Relaxed point defects in Li2GeSe3 (Cmc21)

Each is one defect in a periodic cell, named by the atoms that it adds and removes. Nearby atoms may have rearranged, and its site needn't be the most stable one. Unless it was free, the lattice is the bulk crystal's, which may come from another functional.

Li in place of one Se atom (Ge12Li25Se35, charge +3), loosely relaxed in r2SCAN+rVV10:
72
Lattice="-12.4078 0 0 0 0 12.8637 -6.2039 10.6723 6.4319" pbc="T T T"
Ge -12.317 0.953 1.994
Se -6.197 2.46 2.209
Se -10.478 2.109 2.788
Se -1.79 1.961 2.893
Li -14.529 4.61 2.952
Ge -6.144 4.726 3.022
Li -4.186 1.02 3.064
Li -8.18 1.063 3.087
Li -12.343 3.116 4.503
Se -10.541 4.862 5.428
Se -12.573 8.257 5.397
Se -6.125 4.623 5.451
Se -14.272 4.743 5.519
Se -4.167 1.396 5.58
Se -8.27 1.488 5.588
Se -16.613 8.492 5.754
Li -8.235 5.975 5.909
Se -8.212 8.506 5.918
Li -4.086 6.011 6.113
Li -10.518 9.697 6.07
Ge -6.204 2.296 6.177
Ge -12.426 5.985 6.199
Li -14.494 9.668 6.502
Li -9.342 3.324 7.046
Li -3.125 3.224 7.079
Se -8.231 5.423 8.514
Se -12.409 5.977 8.633
Se -10.549 9.374 8.578
Se -6.181 2.27 8.653
Se -4.234 5.531 8.675
Li -8.374 8.046 8.715
Se -5.904 9.229 8.861
Ge -12.408 1.169 8.964
Se -14.433 9.267 8.993
Se -10.418 2.197 9.081
Se -2.001 2.17 9.099
Ge -6.239 4.563 9.372
Ge -12.384 8.276 9.403
Li -8.221 0.872 9.508
Li -4.204 0.914 9.571
Li -14.411 4.675 9.643
Li -10.375 4.749 9.706
Li -16.175 7.766 9.87
Ge -6.319 8.928 11.192
Se -8.431 8.29 11.562
Se -6.298 4.694 11.817
Se -12.266 8.201 11.849
Se -8.123 1.307 12.003
Se -4.173 1.483 12.01
Se -14.387 4.893 12.098
Se -10.435 4.82 12.182
Se -12.384 1.138 12.44
Se -16.887 8.567 12.419
Li -14.398 9.625 12.353
Ge -6.192 2.41 12.631
Ge -12.405 5.926 12.687
Li -4.21 5.944 12.777
Li -8.304 6.054 12.822
Li -10.321 9.651 12.752
Li -10.109 2.457 13.048
Li -2.188 2.543 13.144
Se -14.4 9.243 14.961
Se -12.427 5.94 15.118
Se -10.486 9.229 15.226
Se -4.211 5.802 15.259
Se -8.055 5.894 15.313
Li -10.232 4.729 15.668
Se -6.256 9.509 15.659
Ge -12.5 8.247 15.805
Li -16.364 8.181 16.106
Li -8.509 8.171 16.277
Ge -6.217 9.493 18.149

Li in place of one Se atom (Ge12Li25Se35, charge -1), relaxed in r2SCAN+rVV10:
72
Lattice="-12.4078 0 0 0 0 12.8637 -6.2039 10.6723 6.4319" pbc="T T T"
Ge -12.406 0.827 1.813
Se -6.208 2.391 2.268
Se -10.554 2.045 2.621
Se -1.849 2.045 2.632
Li -14.485 4.587 2.963
Li -10.322 4.584 2.961
Ge -6.2 4.704 3.003
Li -8.286 0.994 3.054
Li -4.124 0.991 3.051
Li -12.4 2.439 4.608
Se -14.3 4.674 5.549
Se -6.2 4.683 5.464
Se -12.409 8.133 5.465
Se -8.216 1.431 5.569
Se -4.217 1.41 5.571
Se -10.535 4.66 5.55
Se -16.624 8.397 5.62
Se -8.182 8.404 5.633
Ge -6.212 2.377 6.21
Li -8.307 5.978 6.241
Li -14.484 9.574 6.242
Li -10.329 9.581 6.217
Ge -12.413 5.841 6.255
Li -4.108 5.983 6.265
Li -9.627 2.879 7.102
Li -2.782 2.863 7.074
Ge -12.392 1.168 8
Se -6.203 2.382 8.67
Se -12.412 5.92 8.696
Se -10.445 9.241 8.731
Se -8.193 5.692 8.788
Se -4.223 5.698 8.806
Se -14.377 9.241 8.753
Se -6.199 9.274 8.906
Se -10.517 2.138 9.244
Se -1.88 2.139 9.211
Ge -6.21 4.683 9.43
Ge -12.407 8.248 9.411
Li -8.321 1.02 9.497
Li -4.079 1.033 9.499
Li -14.474 4.557 9.681
Li -10.347 4.564 9.685
Li -8.379 8.14 9.744
Li -16.439 8.14 9.767
Ge -6.205 10.095 11.482
Se -6.211 4.669 11.88
Se -12.399 8.245 11.865
Se -8.154 1.345 12.012
Se -4.243 1.361 12.016
Se -10.411 4.95 12.162
Se -14.405 4.955 12.158
Se -16.745 8.682 12.19
Se -8.079 8.681 12.166
Se -12.408 1.102 12.296
Li -14.511 9.614 12.621
Li -10.3 9.608 12.65
Ge -6.204 2.372 12.678
Ge -12.406 5.967 12.696
Li -8.193 6.249 12.697
Li -4.222 6.242 12.69
Li -10.248 2.493 12.871
Li -2.161 2.505 12.891
Se -12.404 5.982 15.146
Se -8.162 5.702 15.198
Se -4.239 5.697 15.189
Se -14.35 9.283 15.158
Se -10.458 9.29 15.183
Se -6.197 9.52 15.522
Li -16.483 8.145 15.919
Li -8.321 8.149 15.932
Ge -12.407 8.283 15.859
Ge -6.2 9.471 17.897

Li in place of one Se atom (Ge12Li25Se35, charge -3), relaxed in r2SCAN+rVV10:
72
Lattice="-12.4078 0 0 0 0 12.8637 -6.2039 10.6723 6.4319" pbc="T T T"
Ge -12.409 0.831 1.827
Se -6.2 2.406 2.26
Se -10.567 2.03 2.672
Se -1.849 2.022 2.673
Li -8.284 0.901 2.974
Li -4.127 0.883 2.971
Li -14.444 4.663 3.044
Ge -6.202 4.726 3.047
Li -10.379 4.672 3.064
Li -12.42 2.723 4.732
Se -12.413 8.38 5.167
Se -4.215 1.424 5.498
Se -8.232 1.454 5.496
Se -6.203 4.672 5.493
Se -14.256 4.575 5.558
Se -10.567 4.592 5.579
Se -16.6 8.398 5.597
Se -8.198 8.4 5.619
Li -8.423 5.899 6.127
Li -3.983 5.897 6.124
Ge -6.217 2.33 6.174
Li -14.385 9.573 6.188
Li -10.429 9.561 6.181
Ge -12.42 5.999 6.488
Li -2.824 2.935 7.089
Li -9.598 2.957 7.117
Ge -12.399 1.206 8.009
Se -6.2 2.337 8.654
Se -8.201 5.619 8.743
Se -4.204 5.621 8.74
Se -14.314 9.098 8.703
Se -10.488 9.082 8.697
Se -6.202 9.259 8.872
Se -1.887 2.155 9.226
Se -12.407 5.651 9.209
Se -10.518 2.149 9.256
Ge -6.203 4.651 9.391
Li -8.345 1.044 9.519
Li -4.051 1.037 9.514
Ge -12.403 7.989 9.477
Li -16.428 8.08 9.648
Li -8.379 8.078 9.658
Li -14.541 4.536 9.898
Li -10.276 4.54 9.902
Ge -6.195 10.031 11.441
Se -6.199 4.677 11.859
Se -12.402 8.243 11.896
Se -8.186 1.391 12.036
Se -4.233 1.38 12.035
Se -16.735 8.581 12.077
Se -8.073 8.6 12.08
Se -12.406 1.083 12.295
Se -14.417 4.91 12.368
Se -10.391 4.923 12.367
Li -14.541 9.615 12.43
Li -10.275 9.607 12.468
Ge -6.207 2.387 12.678
Li -8.183 6.22 12.732
Li -4.214 6.203 12.731
Ge -12.406 5.995 12.808
Li -10.271 2.481 12.965
Li -2.15 2.466 12.971
Se -10.387 9.44 14.943
Se -14.404 9.466 14.915
Se -8.161 5.712 15.227
Se -4.248 5.724 15.231
Se -12.413 6.203 15.201
Se -6.205 9.522 15.503
Ge -12.407 8.625 15.737
Li -16.407 8.237 15.88
Li -8.393 8.21 15.909
Ge -6.199 9.441 17.881

Li in place of one Se atom (Ge12Li25Se35, charge +2, atomic moments summing to 0.6 μB), loosely relaxed in r2SCAN+rVV10:
72
Lattice="-12.4078 0 0 0 0 12.8637 -6.2039 10.6723 6.4319" pbc="T T T"
Ge -12.343 0.938 1.956
Se -6.224 2.444 2.226
Se -1.817 2.042 2.814
Se -10.492 2.128 2.761
Li -14.515 4.644 2.899
Li -4.167 1.022 2.999
Ge -6.16 4.714 3.023
Li -8.22 1.047 3.064
Li -12.342 3.14 4.474
Se -10.526 4.936 5.369
Se -12.555 8.291 5.421
Se -4.236 1.346 5.525
Se -6.13 4.627 5.461
Se -14.266 4.845 5.456
Se -8.297 1.492 5.565
Se -16.574 8.491 5.732
Li -8.221 5.978 6.021
Se -8.165 8.487 6.003
Li -10.467 9.672 6.048
Ge -6.233 2.296 6.169
Ge -12.402 6.018 6.211
Li -4.096 6.031 6.167
Li -14.502 9.665 6.515
Li -2.985 3.126 6.864
Li -9.441 3.317 6.963
Se -6.215 2.27 8.643
Se -8.252 5.444 8.587
Se -10.521 9.338 8.581
Se -4.248 5.547 8.696
Se -12.396 5.953 8.65
Se -10.425 2.165 8.914
Se -2.031 2.172 8.908
Li -8.349 8.047 8.863
Se -14.425 9.228 9
Se -5.93 9.16 8.986
Ge -6.245 4.561 9.379
Ge -12.363 8.257 9.415
Li -8.299 0.931 9.524
Ge -12.434 1.242 9.526
Li -4.16 1.019 9.592
Li -14.454 4.58 9.594
Li -10.372 4.582 9.709
Li -16.194 7.755 9.933
Ge -6.277 8.848 11.285
Se -8.415 8.363 11.75
Se -6.278 4.695 11.832
Se -12.223 8.211 11.858
Se -8.133 1.312 12.021
Se -12.412 1.152 12.085
Se -4.182 1.477 12.051
Se -14.374 4.918 12.056
Se -10.453 4.802 12.191
Li -14.385 9.63 12.341
Se -16.811 8.536 12.491
Ge -6.2 2.404 12.649
Ge -12.402 5.946 12.683
Li -4.196 5.939 12.766
Li -8.298 6.031 12.783
Li -10.289 9.676 12.855
Li -10.194 2.404 13
Li -2.139 2.551 13.069
Se -14.385 9.285 14.973
Se -12.416 5.98 15.114
Se -4.228 5.783 15.244
Se -8.051 5.89 15.281
Se -10.457 9.27 15.321
Li -10.229 4.716 15.555
Se -6.303 9.523 15.646
Ge -12.49 8.289 15.824
Li -16.413 8.209 16.053
Li -8.479 8.149 16.338
Ge -6.201 9.43 18.083

Li in place of one Se atom (Ge12Li25Se35, charge -2, atomic moments summing to 0.7 μB), relaxed in r2SCAN+rVV10:
72
Lattice="-12.4078 0 0 0 0 12.8637 -6.2039 10.6723 6.4319" pbc="T T T"
Ge -12.407 0.829 1.826
Se -6.202 2.401 2.26
Se -10.566 2.038 2.665
Se -1.848 2.031 2.662
Li -4.125 0.939 3.014
Li -8.285 0.956 3.017
Li -14.469 4.615 2.977
Li -10.35 4.624 2.994
Ge -6.203 4.713 3.025
Li -12.416 2.655 4.669
Se -12.413 8.266 5.315
Se -8.233 1.439 5.543
Se -4.207 1.416 5.545
Se -14.275 4.595 5.535
Se -10.544 4.605 5.549
Se -6.203 4.667 5.477
Se -16.611 8.414 5.62
Se -8.19 8.419 5.637
Ge -6.215 2.338 6.192
Li -8.366 5.945 6.157
Li -4.04 5.942 6.15
Li -14.425 9.584 6.213
Li -10.39 9.576 6.197
Ge -12.415 5.884 6.357
Li -9.553 2.967 7.14
Li -2.869 2.954 7.119
Ge -12.396 1.19 7.986
Se -6.203 2.343 8.664
Se -8.201 5.63 8.738
Se -4.208 5.631 8.737
Se -14.343 9.183 8.732
Se -10.465 9.169 8.717
Se -6.2 9.265 8.885
Se -12.414 5.797 8.973
Se -10.523 2.15 9.238
Se -1.88 2.15 9.208
Ge -6.205 4.654 9.397
Ge -12.404 8.13 9.45
Li -8.345 1.031 9.509
Li -4.055 1.03 9.504
Li -16.434 8.09 9.683
Li -8.374 8.09 9.681
Li -14.5 4.545 9.801
Li -10.324 4.553 9.801
Ge -6.201 10.039 11.466
Se -6.2 4.677 11.858
Se -12.404 8.248 11.889
Se -8.175 1.38 12.022
Se -4.237 1.374 12.022
Se -16.739 8.594 12.115
Se -8.079 8.605 12.108
Se -12.402 1.104 12.3
Se -14.406 4.926 12.269
Se -10.408 4.932 12.267
Li -14.541 9.604 12.527
Li -10.276 9.597 12.556
Ge -6.205 2.385 12.671
Li -8.19 6.216 12.725
Li -4.211 6.205 12.728
Ge -12.407 5.986 12.766
Li -10.255 2.491 12.947
Li -2.156 2.48 12.946
Se -14.377 9.374 15.039
Se -10.418 9.362 15.059
Se -8.162 5.717 15.223
Se -4.246 5.723 15.227
Se -12.411 6.094 15.184
Se -6.201 9.53 15.515
Ge -12.404 8.459 15.813
Li -16.449 8.205 15.914
Li -8.352 8.189 15.935
Ge -6.199 9.468 17.893

Li in place of one Ge atom (Ge11Li25Se36, charge -3), loosely relaxed in r2SCAN+rVV10:
72
Lattice="-12.4078 0 0 0 0 12.8637 -6.2039 10.6723 6.4319" pbc="T T T"
Li -12.414 1.088 2.116
Se -6.202 2.449 2.234
Se -10.36 2.252 2.792
Se -2.058 2.266 2.769
Li -8.268 1.144 3.046
Li -14.548 4.645 3.018
Li -10.301 4.635 3.015
Ge -6.205 4.737 3.041
Li -4.137 1.14 3.055
Li -10.377 2.498 5.347
Li -1.998 2.48 5.317
Se -6.187 4.618 5.497
Se -10.425 5.115 5.549
Se -12.41 8.393 5.491
Se -8.122 1.284 5.576
Se -4.258 1.272 5.586
Se -14.369 5.094 5.561
Se -16.698 8.525 5.748
Se -8.122 8.528 5.711
Se -12.388 0.947 5.872
Ge -6.188 2.293 6.245
Ge -12.398 6.058 6.226
Li -8.185 6.09 6.34
Li -4.192 6.077 6.343
Li -14.54 9.679 6.302
Li -10.27 9.665 6.321
Ge -12.4 1.159 8.297
Se -10.439 2.32 8.6
Se -1.968 2.289 8.62
Se -6.199 2.367 8.715
Se -12.404 6.011 8.7
Se -8.2 5.638 8.825
Se -4.213 5.646 8.833
Se -14.379 9.317 8.814
Se -10.427 9.308 8.834
Se -6.228 9.275 9.18
Ge -12.408 8.305 9.445
Li -4.019 1.129 9.469
Li -8.394 1.158 9.464
Ge -6.206 4.667 9.459
Li -14.403 4.553 9.611
Li -10.412 4.56 9.637
Li -8.358 8.043 9.722
Li -16.476 8.07 9.678
Ge -6.203 9.345 11.498
Se -6.199 4.672 11.921
Se -12.416 8.214 11.909
Se -8.206 1.427 11.991
Se -4.212 1.407 11.995
Se -14.34 4.819 12.114
Se -10.469 4.826 12.135
Se -12.397 1.298 12.231
Se -16.634 8.331 12.24
Se -8.167 8.334 12.276
Ge -6.204 2.372 12.655
Ge -12.41 5.929 12.721
Li -10.315 9.547 12.679
Li -14.511 9.565 12.697
Li -8.27 5.929 12.795
Li -4.123 5.927 12.777
Li -10.277 2.421 13.23
Li -2.127 2.417 13.208
Se -12.427 6.051 15.164
Se -14.372 9.374 15.219
Se -10.452 9.355 15.2
Se -8.134 5.828 15.302
Se -4.29 5.848 15.289
Se -6.18 9.571 15.568
Ge -12.413 8.366 15.898
Li -16.435 8.223 16.112
Li -8.355 8.228 16.069
Ge -6.2 9.767 18.057

Li in place of one Ge atom (Ge11Li25Se36, charge -2, atomic moments summing to 0.6 μB), loosely relaxed in r2SCAN+rVV10:
72
Lattice="-12.4078 0 0 0 0 12.8637 -6.2039 10.6723 6.4319" pbc="T T T"
Li -12.404 0.733 1.808
Se -6.211 2.391 2.276
Se -10.747 2.321 2.821
Se -1.659 2.318 2.825
Li -8.449 1.147 2.986
Li -3.969 1.152 2.967
Li -14.454 4.714 3.091
Li -10.382 4.721 3.085
Ge -6.218 4.695 3.058
Se -8.13 1.322 5.503
Se -4.249 1.357 5.49
Se -6.221 4.656 5.509
Se -12.395 8.428 5.487
Li -10.379 2.549 5.642
Li -1.966 2.528 5.623
Se -14.368 5.136 5.586
Se -10.418 5.152 5.579
Se -8.146 8.509 5.615
Se -16.712 8.508 5.752
Se -12.363 0.91 5.859
Ge -6.195 2.332 6.216
Ge -12.395 6.104 6.241
Li -14.542 9.668 6.257
Li -10.259 9.651 6.316
Li -8.196 6.133 6.391
Li -4.207 6.079 6.368
Ge -12.384 1.108 8.273
Se -10.439 2.316 8.564
Se -1.955 2.257 8.57
Se -6.192 2.324 8.698
Se -12.408 6.058 8.706
Se -8.199 5.595 8.845
Se -4.195 5.594 8.835
Se -14.409 9.316 8.78
Se -10.403 9.299 8.83
Se -6.244 9.126 9.196
Ge -6.195 4.627 9.45
Li -8.412 1.184 9.519
Ge -12.42 8.354 9.45
Li -3.985 1.15 9.55
Li -14.374 4.521 9.59
Li -10.437 4.554 9.616
Li -16.445 7.998 9.705
Li -8.405 7.968 9.795
Ge -6.203 9.296 11.517
Se -6.189 4.66 11.912
Se -12.433 8.273 11.908
Se -12.411 1.269 12.138
Se -4.187 1.425 12.089
Se -8.236 1.454 12.063
Se -14.331 4.849 12.097
Se -10.479 4.867 12.109
Se -16.622 8.311 12.252
Se -8.174 8.338 12.336
Li -10.306 9.626 12.641
Ge -6.21 2.383 12.697
Ge -12.411 5.98 12.7
Li -14.542 9.617 12.72
Li -8.259 5.913 12.754
Li -4.125 5.909 12.773
Li -10.39 2.504 13.182
Li -2.026 2.496 13.188
Se -12.423 6.124 15.143
Se -14.39 9.418 15.243
Se -10.46 9.429 15.176
Se -8.159 5.729 15.263
Se -4.269 5.743 15.288
Se -6.14 9.515 15.525
Li -8.367 8.191 15.946
Ge -12.408 8.435 15.888
Li -16.392 8.145 16.115
Ge -6.206 9.715 17.985

Ge in place of one Se atom (Ge13Li24Se35, charge -2), loosely relaxed in r2SCAN+rVV10:
72
Lattice="-12.4078 0 0 0 0 12.8637 -6.2039 10.6723 6.4319" pbc="T T T"
Ge -12.424 1.106 1.892
Se -10.452 2.293 2.075
Se -6.292 2.338 2.283
Se -1.921 2.255 2.55
Li -14.411 4.71 3.032
Li -4.085 1.067 3.086
Ge -6.276 4.643 3.066
Li -10.364 4.511 3.267
Li -8.623 1.133 3.38
Se -6.328 4.459 5.443
Se -14.399 5.143 5.524
Se -12.29 8.355 5.453
Se -8.273 8.381 5.479
Se -3.9 1.437 5.552
Ge -11.826 1.391 5.74
Se -9.407 1.246 5.785
Se -10.532 4.811 5.782
Ge -6.179 1.911 5.946
Se -16.751 8.417 5.95
Li -8.256 6.002 6.176
Ge -12.409 6.061 6.244
Li -14.481 9.569 6.226
Li -4.359 5.89 6.251
Li -10.228 9.691 6.334
Li -1.979 2.771 6.41
Li -9.034 3.146 7.477
Ge -12.165 1.175 8.242
Se -6.38 2.338 8.558
Se -4.227 5.517 8.741
Se -8.138 5.709 8.741
Se -12.539 6.098 8.695
Se -10.404 9.285 8.835
Se -14.333 9.499 8.757
Se -1.818 2.161 8.868
Se -6.233 9.531 9.113
Li -16.451 8.07 9.255
Li -4.153 1.175 9.354
Ge -6.218 4.56 9.418
Li -8.321 0.961 9.479
Se -10.46 2.3 9.461
Li -10.457 4.82 9.513
Ge -12.447 8.392 9.466
Li -14.441 4.531 9.604
Li -8.37 8.08 9.791
Ge -6.007 9.631 11.658
Se -16.636 8.107 11.803
Se -6.246 4.604 11.901
Se -12.492 8.401 11.918
Se -8.161 1.282 11.961
Se -4.245 1.393 11.955
Se -10.395 5.157 11.979
Se -14.307 4.958 12.089
Se -12.629 1.076 12.316
Li -10.407 2.543 12.27
Se -8.008 8.507 12.269
Li -10.215 9.666 12.516
Ge -6.246 2.315 12.675
Ge -12.373 6.079 12.683
Li -14.825 9.538 12.685
Li -4.197 5.898 12.818
Li -8.164 6.086 12.791
Li -2.287 2.591 12.944
Se -12.312 6.026 15.135
Se -10.492 9.403 15.086
Se -8.247 5.649 15.245
Se -14.431 9.202 15.232
Se -4.306 5.695 15.296
Se -6.013 9.522 15.619
Li -8.3 8.194 15.722
Ge -12.379 8.333 15.854
Li -16.384 8.009 16.3
Ge -6.264 9.472 18.009

Ge in place of one Se atom (Ge13Li24Se35, charge -1, atomic moments summing to 0.6 μB), loosely relaxed in r2SCAN+rVV10:
72
Lattice="-12.4078 0 0 0 0 12.8637 -6.2039 10.6723 6.4319" pbc="T T T"
Ge -12.4 1.107 1.907
Se -10.408 2.258 2.086
Se -6.299 2.347 2.284
Se -1.841 2.212 2.77
Li -14.443 4.755 2.944
Li -4.104 1.045 3.035
Ge -6.291 4.654 3.07
Li -8.552 1.098 3.287
Li -10.401 4.477 3.26
Se -6.323 4.459 5.446
Se -14.504 5.29 5.446
Se -12.229 8.348 5.435
Se -3.942 1.407 5.516
Se -8.264 8.407 5.515
Se -9.295 1.287 5.763
Se -10.664 4.688 5.781
Ge -11.644 1.121 5.887
Se -16.758 8.492 5.929
Ge -6.191 1.92 5.97
Li -8.332 5.956 6.061
Ge -12.471 6.058 6.226
Li -14.42 9.567 6.156
Li -4.437 5.977 6.295
Li -2.209 2.943 6.356
Li -10.216 9.702 6.358
Li -8.982 3.213 7.518
Ge -12.173 1.23 8.343
Se -6.298 2.317 8.586
Se -1.834 2.231 8.75
Se -8.15 5.654 8.679
Se -12.567 6.077 8.682
Se -14.324 9.477 8.697
Se -4.225 5.532 8.758
Se -10.401 9.24 8.84
Se -6.254 9.476 9.049
Li -16.422 8.082 9.204
Li -4.097 1.153 9.444
Ge -6.215 4.553 9.41
Ge -12.456 8.362 9.449
Li -8.247 0.952 9.496
Se -10.415 2.291 9.463
Li -10.478 4.831 9.488
Li -14.459 4.551 9.671
Li -8.422 7.978 9.792
Ge -6.021 9.508 11.518
Se -16.564 8.132 11.792
Se -6.257 4.621 11.885
Se -12.51 8.376 11.903
Se -8.154 1.299 11.966
Se -4.21 1.427 12.02
Se -10.374 5.17 11.954
Se -14.293 4.908 12.154
Se -12.676 1.135 12.342
Li -10.391 2.56 12.293
Se -7.99 8.49 12.266
Li -10.235 9.644 12.47
Ge -6.242 2.337 12.683
Ge -12.358 6.068 12.686
Li -14.758 9.55 12.709
Li -4.196 5.893 12.766
Li -8.169 6.05 12.847
Li -2.325 2.608 13.167
Se -10.477 9.424 15.049
Se -12.291 6.038 15.132
Se -14.414 9.198 15.235
Se -8.286 5.656 15.304
Se -4.359 5.736 15.25
Se -6.055 9.571 15.598
Li -8.336 8.204 15.76
Ge -12.35 8.345 15.845
Li -16.377 8.019 16.305
Ge -6.277 9.533 18.019

Ge in place of one Li atom (Ge13Li23Se36, charge +3), relaxed in r2SCAN+rVV10:
72
Lattice="-12.4078 0 0 0 0 12.8637 -6.2039 10.6723 6.4319" pbc="T T T"
Ge -12.493 1.125 2.027
Se -6.019 2.383 2.235
Se -2.083 2.21 2.379
Se -10.581 2.121 2.847
Ge -6.364 4.639 2.937
Li -8.219 1.155 2.995
Li -4.051 0.903 3.145
Li -14.481 4.596 3.058
Li -10.502 4.614 3.219
Se -6.108 4.722 5.339
Se -12.457 8.305 5.445
Se -8.124 1.477 5.483
Se -14.286 4.847 5.529
Se -4.161 1.332 5.604
Se -10.377 5.049 5.684
Se -16.564 8.501 5.853
Se -8.082 8.472 5.919
Se -12.159 0.979 6.033
Ge -6.122 2.393 6.139
Li -4.024 5.989 6.144
Ge -12.407 6.004 6.21
Li -14.441 9.902 6.151
Li -10.335 9.58 6.283
Li -2.054 2.481 6.436
Li -8.159 6.043 6.487
Li -10.074 2.663 6.567
Ge -12.357 1.037 8.493
Se -6.164 2.466 8.595
Li -16.597 8.269 8.571
Se -4.174 5.746 8.658
Se -12.532 6.034 8.654
Se -14.355 9.46 8.702
Se -10.437 9.213 8.796
Se -1.91 2.141 8.996
Se -8.166 5.746 9.03
Se -10.443 2.174 9.072
Li -4.121 0.956 9.221
Se -6.392 9.481 9.216
Ge -6.121 4.76 9.285
Li -14.496 4.594 9.397
Li -10.503 4.651 9.439
Ge -12.479 8.326 9.375
Li -8.196 1.152 9.463
Li -8.53 8.095 9.952
Ge -6.229 9.438 11.639
Se -4.279 1.27 11.801
Se -16.504 8.207 11.801
Se -8.185 1.781 11.943
Se -6.054 4.75 11.903
Se -12.523 8.317 11.855
Se -10.803 4.799 11.98
Se -14.574 4.955 12.033
Se -12.267 1.16 12.444
Li -8.44 5.85 12.522
Se -8.061 8.384 12.498
Ge -6.085 2.34 12.676
Li -2.2 2.323 12.717
Ge -12.51 6.113 12.738
Li -10.367 9.564 12.674
Li -14.489 9.74 12.722
Ge -4.181 6.041 12.768
Li -10.161 2.659 13.267
Se -8.296 5.615 15.106
Se -12.54 6.021 15.132
Se -4.321 5.89 15.168
Se -10.385 9.154 15.167
Se -14.323 9.428 15.198
Se -6.208 9.441 15.695
Ge -12.407 8.332 15.88
Li -16.313 8.356 16.193
Li -8.457 7.962 16.276
Ge -6.156 9.55 18.139

Ge in place of one Li atom (Ge13Li23Se36, charge +1), relaxed in r2SCAN+rVV10:
72
Lattice="-12.4078 0 0 0 0 12.8637 -6.2039 10.6723 6.4319" pbc="T T T"
Ge -12.411 1.102 1.989
Se -6.11 2.429 2.208
Se -1.96 2.215 2.449
Se -10.448 2.171 2.654
Li -8.185 1.004 2.845
Li -10.32 4.697 2.904
Ge -6.141 4.715 3.005
Li -14.409 4.624 3.139
Li -4.082 1.074 3.176
Se -8.074 1.435 5.412
Se -12.365 8.219 5.428
Se -6.105 4.7 5.464
Se -10.338 4.985 5.491
Se -14.281 4.848 5.65
Se -4.176 1.396 5.69
Ge -10.485 2.365 5.816
Se -16.61 8.509 5.795
Se -8.119 8.484 5.824
Se -0.71 1 6.003
Li -10.325 9.669 6.189
Ge -6.147 2.433 6.254
Ge -12.354 5.946 6.255
Li -8.104 6.012 6.31
Li -4.068 6.056 6.289
Li -14.397 9.641 6.268
Li -2.607 2.844 6.997
Ge -12.509 1.066 8.344
Se -10.434 2.19 8.458
Se -6.198 2.402 8.686
Se -12.273 5.99 8.683
Se -10.497 9.416 8.698
Se -8.21 5.61 8.761
Se -4.261 5.759 8.808
Se -14.401 9.198 8.77
Se -6.193 9.491 9.146
Se -1.847 2.216 9.323
Li -8.439 8.085 9.334
Li -4.121 1.027 9.406
Ge -12.374 8.309 9.416
Li -8.285 1.082 9.485
Ge -6.209 4.704 9.452
Li -14.406 4.774 9.549
Li -10.333 4.505 9.578
Li -16.396 8.1 9.851
Ge -6.409 9.467 11.599
Se -4.236 1.393 11.902
Se -6.202 4.701 11.898
Se -8.307 8.213 11.893
Se -12.356 8.27 11.865
Se -8.156 1.393 12.004
Se -14.471 5.057 12.03
Se -10.538 4.829 12.058
Se -12.341 1.178 12.4
Se -16.793 8.65 12.362
Ge -6.164 2.406 12.621
Ge -12.458 5.976 12.646
Li -14.455 9.671 12.625
Li -8.31 5.885 12.747
Li -10.269 9.575 12.693
Li -2.185 2.601 12.769
Li -4.236 6.159 12.827
Li -10.159 2.513 12.991
Se -12.417 6.011 15.092
Se -14.304 9.346 15.158
Se -10.369 9.269 15.198
Se -8.09 5.775 15.251
Se -4.17 5.762 15.3
Se -6.14 9.51 15.635
Ge -12.36 8.303 15.831
Li -16.302 8.156 16.14
Li -8.352 8.12 16.162
Ge -6.167 9.566 18.094

Ge in place of one Li atom (Ge13Li23Se36, charge +2, atomic moments summing to 0.7 μB), loosely relaxed in r2SCAN+rVV10:
72
Lattice="-12.4078 0 0 0 0 12.8637 -6.2039 10.6723 6.4319" pbc="T T T"
Ge -12.429 1.061 1.997
Se -6.115 2.452 2.219
Se -1.982 2.139 2.503
Li -8.217 1.007 2.654
Se -10.502 2.129 2.828
Li -10.334 4.688 2.829
Ge -6.156 4.735 3.008
Li -14.439 4.589 3.101
Li -4.141 1.014 3.153
Se -8.114 1.412 5.319
Se -12.305 8.167 5.431
Se -6.154 4.708 5.47
Se -10.394 4.911 5.45
Se -14.338 4.845 5.622
Se -4.275 1.383 5.666
Ge -10.413 2.413 5.845
Se -16.591 8.51 5.781
Se -8.095 8.558 5.846
Se -12.834 1.13 5.888
Li -10.321 9.726 6.15
Ge -6.217 2.463 6.276
Ge -12.417 5.91 6.268
Li -8.134 6.065 6.304
Li -4.118 6.061 6.3
Li -14.35 9.58 6.267
Li -2.599 2.8 6.917
Ge -12.473 1.084 8.333
Se -10.412 2.242 8.415
Se -6.265 2.408 8.695
Se -12.303 5.95 8.686
Se -10.497 9.368 8.658
Se -8.218 5.685 8.768
Se -4.262 5.721 8.804
Se -14.401 9.167 8.771
Se -6.114 9.442 9.112
Se -1.853 2.176 9.268
Li -4.157 1.014 9.366
Li -8.413 8.145 9.393
Ge -12.372 8.281 9.403
Li -14.427 4.724 9.55
Ge -6.238 4.728 9.451
Li -8.307 1.05 9.583
Li -10.299 4.564 9.623
Li -16.321 8.014 9.883
Ge -6.301 9.478 11.546
Se -4.258 1.454 11.856
Se -6.271 4.718 11.897
Se -12.35 8.234 11.853
Se -14.454 4.999 12.03
Se -8.281 8.407 11.957
Se -8.176 1.362 12.104
Se -10.495 4.833 12.109
Se -12.306 1.221 12.422
Se -16.753 8.595 12.375
Ge -6.183 2.431 12.64
Ge -12.455 5.946 12.649
Li -14.44 9.625 12.613
Li -10.35 9.614 12.741
Li -2.202 2.573 12.828
Li -8.319 6.03 12.775
Li -4.235 6.082 12.808
Li -10.141 2.545 13.078
Se -12.455 5.998 15.09
Se -10.365 9.242 15.216
Se -14.289 9.352 15.156
Se -8.108 5.808 15.283
Se -4.181 5.759 15.296
Se -6.074 9.545 15.618
Ge -12.363 8.283 15.832
Li -16.27 8.139 16.131
Li -8.324 8.157 16.191
Ge -6.13 9.601 18.095
